Relaxed crystal structures

Ag2ZnPtS4 (R-3m), relaxed in r2SCAN+rVV10:
{"group": "R-3m", "cell": {"a": 3.596, "c": 37.155}, "sites": [["Ag", "6c", 0, 0, 0.0816], ["Zn", "3a", 0, 0, 0], ["Pt", "3b", 0, 0, 0.5], ["S", "6c", 0, 0, 0.2011], ["S", "6c", 0, 0, 0.3715]]}

Ag2ZnPtS4 (P3m1), relaxed in r2SCAN+rVV10:
{"group": "P3m1", "cell": {"a": 7.415, "c": 9.84}, "sites": [["Pt", "3d", 0.499, 0.501, 0], ["Ag", "1a", 0, 0, -0.0994], ["S", "1b", "1/3", "2/3", 0.1125], ["S", "3d", 0.8298, 0.1702, 0.119], ["S", "1c", "2/3", "1/3", 0.8855], ["S", "3d", 0.1839, 0.8161, 0.8695], ["Zn", "3d", 0.8332, 0.1668, 0.3519], ["Ag", "1b", "1/3", "2/3", 0.354], ["S", "1a", 0, 0, 0.448], ["S", "3d", 0.5121, 0.4879, 0.4627], ["Ag", "1c", "2/3", "1/3", 0.6424], ["Ag", "3d", 0.1996, 0.8004, 0.6257]]}

Ag2ZnPtS4 (P2/c), relaxed in r2SCAN+rVV10:
{"group": "P2/c", "cell": {"a": 6.428, "b": 7.831, "c": 6.382, "beta": 103.94}, "sites": [["Ag", "4g", 0.269, 0.1143, 0.2009], ["Zn", "2e", 0, 0.6891, 0.25], ["Pt", "2f", 0.5, 0.6135, 0.25], ["S", "4g", 0.2403, 0.182, 0.5771], ["S", "4g", 0.3016, 0.3913, 0.023]]}

Ag2ZnPtS4 (P21/c), relaxed in r2SCAN+rVV10:
{"group": "P2_1/c", "cell": {"a": 12.465, "b": 7.621, "c": 6.233, "beta": 96.98}, "sites": [["Pt", "4e", 0.2239, 0.8669, 0.1757], ["S", "4e", 0.1149, 0.8654, 0.4713], ["S", "4e", 0.1278, 0.1146, 1.0161], ["Zn", "4e", 0.0733, 0.3728, 0.1597], ["S", "4e", 0.3191, 0.6388, 0.3713], ["S", "4e", 0.3721, 0.0404, 0.3382], ["Ag", "4e", 0.3046, 0.3371, 0.2055], ["Ag", "4e", 0.4858, 0.187, 0.0621]]}

Ag2ZnPtS4 (P1), relaxed in r2SCAN+rVV10:
{"group": "P1", "cell": {"a": 3.671, "b": 6.107, "c": 69.473, "alpha": 90.45, "beta": 89.52, "gamma": 90.02}, "sites": [["Pt", "1a", 0, 0.333, 0.0174], ["Pt", "1a", 0.5005, 0.834, 0.0164], ["Pt", "1a", -0.012, 0.3217, 0.0884], ["Pt", "1a", 0.4879, 0.8217, 0.0885], ["Pt", "1a", -0.0232, 0.3087, 0.1601], ["Pt", "1a", 0.4768, 0.8086, 0.1601], ["Pt", "1a", -0.0343, 0.2956, 0.2318], ["Pt", "1a", 0.4657, 0.7957, 0.2317], ["Pt", "1a", -0.0452, 0.2852, 0.3028], ["Pt", "1a", 0.4546, 0.7848, 0.3041], ["S", "1a", 0.0053, 0.6638, -0.0006], ["S", "1a", 0.5019, 0.1749, -0.0006], ["S", "1a", -0.0015, -0.0048, 0.0338], ["S", "1a", 0.4956, 0.5017, 0.0345], ["S", "1a", -0.0095, 0.6577, 0.0712], ["S", "1a", 0.491, 0.1571, 0.0711], ["S", "1a", -0.0149, -0.0137, 0.1057], ["S", "1a", 0.4854, 0.4858, 0.1057], ["S", "1a", -0.0205, 0.6443, 0.1428], ["S", "1a", 0.4795, 0.1443, 0.1428], ["S", "1a", -0.0259, -0.027, 0.1774], ["S", "1a", 0.4741, 0.473, 0.1774], ["S", "1a", -0.0316, 0.6309, 0.2145], ["S", "1a", 0.4684, 0.1316, 0.2145], ["S", "1a", -0.0369, -0.0404, 0.249], ["S", "1a", 0.463, 0.4604, 0.2491], ["S", "1a", -0.0427, 0.6239, 0.2866], ["S", "1a", 0.4574, 0.1149, 0.2858], ["S", "1a", -0.0481, -0.0443, 0.3214], ["S", "1a", 0.452, 0.4416, 0.3204], ["Zn", "1a", -0.0539, 0.0897, 0.3585], ["S", "1a", -0.0534, 0.4545, 0.3558], ["Zn", "1a", 0.4439, 0.5558, 0.3729], ["S", "1a", 0.4438, 0.9386, 0.3725], ["Zn", "1a", 0.4387, 0.0668, 0.4044], ["S", "1a", 0.4391, 0.4428, 0.4046], ["Zn", "1a", -0.0635, 0.5665, 0.4213], ["S", "1a", -0.064, 0.9435, 0.4211], ["Zn", "1a", -0.0691, 0.0701, 0.4526], ["S", "1a", -0.0679, 0.4466, 0.4528], ["Zn", "1a", 0.4296, 0.5711, 0.4696], ["S", "1a", 0.4281, 0.9478, 0.4694], ["Zn", "1a", 0.4221, 0.0745, 0.5008], ["S", "1a", 0.4265, 0.451, 0.5011], ["Zn", "1a", -0.0758, 0.5752, 0.5181], ["S", "1a", -0.0807, 0.9517, 0.5174], ["Zn", "1a", -0.0857, 0.0798, 0.5486], ["S", "1a", -0.072, 0.456, 0.5498], ["Zn", "1a", 0.4283, 0.5822, 0.5666], ["S", "1a", 0.4111, 0.9576, 0.565], ["Ag", "1a", 0.3517, 1.1214, 0.5965], ["S", "1a", 0.4067, 0.5432, 0.6001], ["Ag", "1a", 0.8416, 0.3386, 0.6204], ["Ag", "1a", 0.8453, 0.8097, 0.6141], ["S", "1a", 0.1024, 1.0418, 0.6395], ["Ag", "1a", 0.6798, 0.2648, 0.6593], ["Ag", "1a", 0.7284, 0.7655, 0.656], ["S", "1a", 0.3665, 0.5465, 0.6785], ["Ag", "1a", 0.7219, 0.3121, 0.6997], ["Ag", "1a", 0.7094, 0.8112, 0.6978], ["S", "1a", 0.0543, 1.0504, 0.7193], ["Ag", "1a", 0.708, 0.297, 0.7404], ["Ag", "1a", 0.7076, 0.7973, 0.7395], ["S", "1a", 0.3606, 0.5539, 0.7605], ["Ag", "1a", 0.6971, 0.3063, 0.7814], ["Ag", "1a", 0.7001, 0.8063, 0.7811], ["S", "1a", 0.0403, 1.0577, 0.8018], ["Ag", "1a", 0.6992, 0.3135, 0.8223], ["Ag", "1a", 0.6938, 0.8133, 0.8228], ["S", "1a", 0.3461, 0.5613, 0.843], ["Ag", "1a", 0.6721, 0.3015, 0.8631], ["Ag", "1a", 0.6906, 0.802, 0.8644], ["S", "1a", 0.0351, 1.0652, 0.8838], ["Ag", "1a", 0.7255, 0.3434, 0.9035], ["Ag", "1a", 0.677, 0.8414, 0.9061], ["S", "1a", 0.2984, 0.5695, 0.923], ["Ag", "1a", 0.5543, 0.2767, 0.9426], ["Ag", "1a", 0.5513, 0.8112, 0.9478], ["S", "1a", -0.0067, 1.0684, 0.9618], ["Ag", "1a", 0.0365, 0.506, 0.9659]]}

Ag2ZnPtS4 (P1), relaxed in r2SCAN+rVV10:
{"group": "P1", "cell": {"a": 3.674, "b": 6.182, "c": 65.628, "alpha": 90.05, "beta": 91.62, "gamma": 90}, "sites": [["Pt", "1a", 0, 0.333, 0.0178], ["Pt", "1a", 0.4996, 0.8339, 0.0171], ["Pt", "1a", 0.0373, 0.3228, 0.0916], ["Pt", "1a", 0.5373, 0.8226, 0.0916], ["Pt", "1a", 0.0752, 0.3105, 0.1665], ["Pt", "1a", 0.5752, 0.8105, 0.1665], ["Pt", "1a", 0.1131, 0.2981, 0.2414], ["Pt", "1a", 0.613, 0.7981, 0.2413], ["Pt", "1a", 0.1507, 0.2883, 0.3156], ["Pt", "1a", 0.6513, 0.7873, 0.3168], ["S", "1a", -0.0096, 0.6638, -0.0015], ["S", "1a", 0.4906, 0.1722, -0.0008], ["S", "1a", 0.0089, 0.9961, 0.0354], ["S", "1a", 0.509, 0.5, 0.0356], ["S", "1a", 0.0282, 0.6585, 0.0736], ["S", "1a", 0.5281, 0.158, 0.0734], ["S", "1a", 0.0465, 0.9873, 0.1098], ["S", "1a", 0.5465, 0.4866, 0.1098], ["S", "1a", 0.066, 0.6462, 0.1483], ["S", "1a", 0.566, 0.1462, 0.1483], ["S", "1a", 0.0843, 0.9747, 0.1846], ["S", "1a", 0.5843, 0.4748, 0.1846], ["S", "1a", 0.1039, 0.6335, 0.2232], ["S", "1a", 0.6039, 0.1341, 0.2233], ["S", "1a", 0.1222, 0.962, 0.2594], ["S", "1a", 0.6223, 0.4627, 0.2595], ["S", "1a", 0.142, 0.6259, 0.2985], ["S", "1a", 0.6416, 0.1188, 0.2977], ["S", "1a", 0.1605, 0.957, 0.3349], ["S", "1a", 0.66, 0.4455, 0.334], ["Zn", "1a", 0.1806, 0.0723, 0.3746], ["S", "1a", 0.1791, 0.4333, 0.3718], ["Zn", "1a", 0.6882, 0.5368, 0.3898], ["S", "1a", 0.6879, 0.9167, 0.3891], ["Zn", "1a", 0.7051, 0.0446, 0.4228], ["S", "1a", 0.7051, 0.4176, 0.4232], ["Zn", "1a", 0.2139, 0.5432, 0.4406], ["S", "1a", 0.214, 0.9172, 0.4403], ["Zn", "1a", 0.2311, 0.0438, 0.4737], ["S", "1a", 0.2304, 0.4175, 0.4738], ["Zn", "1a", 0.7393, 0.5439, 0.4914], ["S", "1a", 0.74, 0.9176, 0.4913], ["Zn", "1a", 0.7571, 0.044, 0.5246], ["S", "1a", 0.7551, 0.4177, 0.5246], ["Zn", "1a", 0.2638, 0.5443, 0.5423], ["S", "1a", 0.2661, 0.9178, 0.5421], ["Zn", "1a", 0.2911, 0.0446, 0.5754], ["S", "1a", 0.2805, 0.4184, 0.5756], ["Zn", "1a", 0.7911, 0.548, 0.5929], ["S", "1a", 0.8001, 0.9212, 0.5929], ["Ag", "1a", 0.6986, 0.0698, 0.6266], ["S", "1a", 0.7141, 0.478, 0.6276], ["Ag", "1a", 0.9782, 0.3376, 0.6615], ["Ag", "1a", 1.1998, 0.7323, 0.6387], ["S", "1a", 0.4325, 0.0179, 0.663], ["Ag", "1a", 0.5245, 0.6603, 0.6788], ["Ag", "1a", 1.0147, -0.0106, 0.6942], ["S", "1a", 0.9313, 0.4403, 0.7011], ["Ag", "1a", 0.5463, 0.2039, 0.7218], ["Ag", "1a", 0.5851, 0.7118, 0.7221], ["S", "1a", 0.1594, -0.0509, 0.7405], ["Ag", "1a", 1.0968, 0.4604, 0.7466], ["Ag", "1a", 0.5916, 1.1232, 0.7677], ["S", "1a", 0.6454, 0.5286, 0.774], ["Ag", "1a", 0.8754, 0.3993, 0.808], ["Ag", "1a", 1.1072, 0.8043, 0.7843], ["S", "1a", 0.3541, 0.0741, 0.8085], ["Ag", "1a", 0.3895, 0.713, 0.8259], ["Ag", "1a", 0.8868, 0.0432, 0.8378], ["S", "1a", 0.8721, 0.5033, 0.8467], ["Ag", "1a", 0.4101, 0.2566, 0.8648], ["Ag", "1a", 0.4215, 0.7168, 0.8717], ["S", "1a", 0.9388, 0.0075, 0.8804], ["Ag", "1a", 0.9395, 0.3679, 0.8986], ["Ag", "1a", 0.9508, 0.9477, 0.9182], ["S", "1a", 0.4472, 0.6084, 0.9135], ["Ag", "1a", 0.4604, 0.2843, 0.9355], ["Ag", "1a", 0.467, 0.7467, 0.9511], ["S", "1a", -0.032, 0.0467, 0.955], ["Ag", "1a", -0.0246, 0.4351, 0.9668]]}

Ag2ZnPtS4 (P1), relaxed in r2SCAN+rVV10:
{"group": "P1", "cell": {"a": 3.674, "b": 6.133, "c": 68.578, "alpha": 90.27, "beta": 90.03, "gamma": 90.01}, "sites": [["Pt", "1a", 0, 0.333, 0.0175], ["Pt", "1a", 0.5003, 0.8341, 0.0165], ["Pt", "1a", -0.0002, 0.3212, 0.089], ["Pt", "1a", 0.4997, 0.8211, 0.0891], ["Pt", "1a", 0.0003, 0.3076, 0.1613], ["Pt", "1a", 0.5003, 0.8076, 0.1613], ["Pt", "1a", 0.001, 0.2943, 0.2336], ["Pt", "1a", 0.501, 0.7946, 0.2335], ["Pt", "1a", 0.002, 0.2831, 0.305], ["Pt", "1a", 0.5015, 0.7817, 0.3058], ["S", "1a", 0.0022, 0.6639, -0.0007], ["S", "1a", 0.4989, 0.1754, -0.0006], ["S", "1a", 0.0012, 0.9951, 0.034], ["S", "1a", 0.4984, 0.5016, 0.0348], ["S", "1a", -0.0006, 0.6573, 0.0717], ["S", "1a", 0.4999, 0.1568, 0.0716], ["S", "1a", -0.0002, 0.9856, 0.1066], ["S", "1a", 0.5, 0.4851, 0.1065], ["S", "1a", 0.0002, 0.6435, 0.1439], ["S", "1a", 0.5002, 0.1435, 0.1439], ["S", "1a", 0.0005, 0.9718, 0.1788], ["S", "1a", 0.5005, 0.4718, 0.1788], ["S", "1a", 0.0009, 0.63, 0.2161], ["S", "1a", 0.5007, 0.1305, 0.2161], ["S", "1a", 0.0013, 0.9584, 0.2509], ["S", "1a", 0.5009, 0.459, 0.251], ["S", "1a", 0.0011, 0.6203, 0.2882], ["S", "1a", 0.5025, 0.1156, 0.2877], ["S", "1a", -0.0021, 0.9518, 0.3232], ["S", "1a", 0.5033, 0.4424, 0.323], ["Ag", "1a", -0.0469, 0.126, 0.3557], ["S", "1a", 0.0386, 0.5311, 0.3644], ["Ag", "1a", 0.4716, 0.8153, 0.3744], ["Ag", "1a", 0.4307, 0.2879, 0.3848], ["S", "1a", -0.1353, 0.024, 0.3985], ["Ag", "1a", -0.0594, 0.6017, 0.4012], ["Zn", "1a", -0.1768, 0.0934, 0.4323], ["S", "1a", -0.1596, 0.4679, 0.4336], ["Zn", "1a", 0.3397, 0.5921, 0.4502], ["S", "1a", 0.3268, 0.9672, 0.4491], ["Zn", "1a", 0.3372, 0.0925, 0.4812], ["S", "1a", 0.3429, 0.468, 0.4818], ["Zn", "1a", -0.157, 0.5937, 0.4986], ["S", "1a", -0.1623, 0.9692, 0.4982], ["Zn", "1a", -0.1602, 0.0951, 0.5301], ["S", "1a", -0.1575, 0.4707, 0.5304], ["Zn", "1a", 0.3427, 0.5958, 0.5474], ["S", "1a", 0.34, 0.9715, 0.5471], ["Zn", "1a", 0.3399, 0.0979, 0.5789], ["S", "1a", 0.3445, 0.4734, 0.5793], ["Zn", "1a", -0.1551, 0.5981, 0.5964], ["S", "1a", -0.1601, 0.9736, 0.5956], ["Zn", "1a", -0.1596, 0.1015, 0.6272], ["S", "1a", -0.1466, 0.4766, 0.6284], ["Zn", "1a", 0.3563, 0.6033, 0.6454], ["S", "1a", 0.3399, 0.9778, 0.6438], ["Ag", "1a", 0.2862, 0.1398, 0.6757], ["S", "1a", 0.34, 0.5615, 0.6793], ["Ag", "1a", 0.781, 0.3577, 0.6997], ["Ag", "1a", 0.7808, 0.8274, 0.6933], ["S", "1a", 0.04, 0.0596, 0.719], ["Ag", "1a", 0.6167, 0.2813, 0.7389], ["Ag", "1a", 0.6718, 0.7827, 0.7358], ["S", "1a", 0.3126, 0.5626, 0.7584], ["Ag", "1a", 0.6724, 0.3258, 0.7796], ["Ag", "1a", 0.6564, 0.8249, 0.7781], ["S", "1a", 0.0057, 0.065, 0.7997], ["Ag", "1a", 0.6676, 0.3153, 0.8208], ["Ag", "1a", 0.6629, 0.8153, 0.8204], ["S", "1a", 0.3196, 0.567, 0.8413], ["Ag", "1a", 0.6442, 0.3083, 0.862], ["Ag", "1a", 0.6684, 0.8089, 0.8627], ["S", "1a", 0.0136, 0.0695, 0.8826], ["Ag", "1a", 0.7149, 0.347, 0.9027], ["Ag", "1a", 0.6588, 0.8442, 0.905], ["S", "1a", 0.2863, 0.572, 0.9222], ["Ag", "1a", 0.5406, 0.2781, 0.9421], ["Ag", "1a", 0.5406, 0.8141, 0.9472], ["S", "1a", -0.015, 0.0701, 0.9614], ["Ag", "1a", 0.0278, 0.5083, 0.9654]]}

Ag2ZnPtS4 (P1), relaxed in r2SCAN+rVV10:
{"group": "P1", "cell": {"a": 5.63, "b": 5.446, "c": 10.791, "alpha": 87.97, "beta": 93.4, "gamma": 88.16}, "sites": [["Pt", "1a", 0.5, 0, 0], ["Pt", "1a", 0.0004, 0.5024, 0.0019], ["S", "1a", 0.1444, 0.1196, 0.0805], ["S", "1a", 0.3739, 0.6167, -0.0565], ["S", "1a", 0.8623, 0.8877, 0.9238], ["S", "1a", 0.6275, 0.3883, 1.055], ["Ag", "1a", -0.0012, -0.2417, 0.2301], ["Ag", "1a", 0.4306, 0.1288, 0.2598], ["S", "1a", 0.2279, 0.4502, 0.3669], ["S", "1a", 0.745, 0.9324, 0.3848], ["Zn", "1a", 0.4997, -0.3365, 0.4927], ["Zn", "1a", 0.0071, 0.1935, 0.4924], ["S", "1a", 0.2681, 0.9205, 0.6095], ["S", "1a", 0.7592, 0.4094, 0.6167], ["Ag", "1a", 0.9747, 0.7176, 0.7255], ["Ag", "1a", 0.575, 0.1015, 0.7427]]}

Ag2ZnPtS4 (C2/m), relaxed in r2SCAN+rVV10:
{"group": "C2/m", "cell": {"a": 20.791, "b": 3.647, "c": 7.766, "beta": 93.53}, "sites": [["Ag", "4i", 0.0582, 0, 0.1109], ["Ag", "4i", 0.1649, 0, 0.3796], ["Zn", "4i", 0.4524, 0, 0.3548], ["Pt", "4i", 0.1988, 0, 0.8562], ["S", "4i", 0.0838, 0, 0.8046], ["S", "4i", 0.2843, 0, 0.339], ["S", "4i", 0.309, 0, 0.9432], ["S", "4i", 0.4322, 0, 0.6464]]}
